Relaxed structures: P63/mmc Mg(10-11) on Cmcm CaPtO3(011)

2 cells of Mg(10-11) on 1 of CaPtO3(011), with [1-210] along [100]; the film is strained by +4.2% and +0.0% in the plane and −1.6% along its normal. The learned potential PET-MAD placed the film on the substrate, for up to three pairs of terminations. DFT then relaxed up to 6 Å on each side of the interface, with the rest of the substrate held and the rest of the film rigid, and the same atoms of each slab alone.

The interface (Ca16Mg20O48Pt16), relaxed in r2SCAN+rVV10:
100
Lattice="3.142 0 0 0 12.2933 0 0 0 48" pbc="T T F"
O 1.572 2.18 7.121
O 3.141 4.692 7.061
O 3.14 7.942 7.515
Ca 1.569 5.943 7.949
Pt 1.567 9.107 8.002
Pt 0.001 3.032 8.054
Ca 1.567 0.005 8.187
O 3.138 10.443 8.281
O 3.137 1.266 9.076
O 1.572 3.839 9.123
O 0.001 6.235 9.959
O 1.572 8.82 9.988
O 1.572 11.92 10.55
Pt 3.142 0.864 11.023
Ca 3.141 3.97 10.966
Pt 1.572 7.051 10.972
Ca 0.001 10.123 11.051
O 1.57 2.077 11.495
O 1.568 5.314 11.983
O 0.001 7.874 12.012
O 1.571 10.197 12.913
O 0 0.469 12.968
O 0 3.634 13.47
Ca 1.571 7.924 13.945
Ca 1.571 1.796 13.959
Pt 1.571 4.86 13.952
Pt 0 11.007 13.952
O 0 6.086 14.434
O 0 9.251 14.936
O 1.571 11.817 14.991
O 0 1.849 15.86
O 1.571 4.415 15.915
O 1.571 7.579 16.417
Pt 1.571 2.659 16.899
Ca 0 5.742 16.906
Pt 0 8.806 16.899
Ca 0 11.869 16.892
O 1.571 10.032 17.381
O 1.571 0.903 17.883
O 0 3.469 17.938
O 1.571 5.794 18.807
O 0 8.36 18.862
O 0 11.525 19.364
Pt 1.571 0.458 19.846
Ca 1.571 3.521 19.839
Pt 0 6.604 19.846
Ca 1.571 9.687 19.853
O 0 1.684 20.328
O 0 4.848 20.831
O 1.571 7.414 20.885
O 1.571 0.012 21.809
O 0 9.739 21.754
O 1.571 3.177 22.311
Ca 0 1.339 22.8
Pt 0 4.403 22.793
Ca 0 7.467 22.786
Pt 1.571 10.549 22.793
O 1.571 5.629 23.276
O 1.571 8.793 23.777
O 0 11.36 23.832
O 1.572 1.356 24.652
O 0 3.942 24.735
O 0.001 7.119 25.264
Pt 0.001 2.14 25.677
Ca 1.572 5.228 25.719
Pt 1.572 8.327 25.74
Ca 1.572 11.548 25.772
O 0.001 9.579 26.256
O 1.572 2.903 26.741
O 0.001 0.497 26.818
O 0.002 5.124 27.627
O 1.572 7.704 27.717
Ca 0.002 2.704 28.473
Ca 0.001 9.051 28.505
Pt 1.573 5.879 28.693
O 1.573 10.715 29.145
Pt 0.002 12.058 29.389
O 1.573 1.123 29.577
O 1.573 4.115 29.814
O 0.002 6.52 29.896
Mg 0.002 4.658 30.967
Mg 1.574 10.539 31.209
Mg 1.575 1.489 31.539
Mg 0.005 7.66 31.593
Mg 1.576 5.806 33.579
Mg 0.005 11.968 33.563
Mg 0.006 2.974 33.807
Mg 1.577 9.101 33.935
Mg 1.577 1.058 35.906
Mg 0.006 7.204 35.906
Mg 1.577 4.349 36.302
Mg 0.006 10.495 36.302
Mg 0.006 2.441 38.263
Mg 1.577 8.587 38.263
Mg 0.011 5.731 38.696
Mg 1.583 11.878 38.696
Mg 1.58 3.803 40.679
Mg 0.009 9.95 40.679
Mg 0.015 1.005 41.029
Mg 1.586 7.152 41.029

The strained slab of P63/mmc Mg(10-11) alone (Mg20), relaxed in r2SCAN+rVV10:
20
Lattice="3.142 0 0 0 12.2933 0 0 0 23.04" pbc="T T F"
Mg 0.013 4.394 6.595
Mg 1.584 10.541 6.595
Mg 1.585 1.596 6.947
Mg 0.014 7.743 6.947
Mg 1.585 5.814 8.928
Mg 0.013 11.961 8.928
Mg 0.014 2.959 9.361
Mg 1.585 9.106 9.361
Mg 1.585 1.049 11.322
Mg 0.013 7.196 11.322
Mg 1.585 4.34 11.718
Mg 0.013 10.487 11.718
Mg 0.014 2.432 13.679
Mg 1.585 8.579 13.679
Mg 0.019 5.723 14.112
Mg 1.59 11.87 14.112
Mg 1.588 3.795 16.095
Mg 0.017 9.941 16.095
Mg 0.023 0.997 16.445
Mg 1.594 7.143 16.445
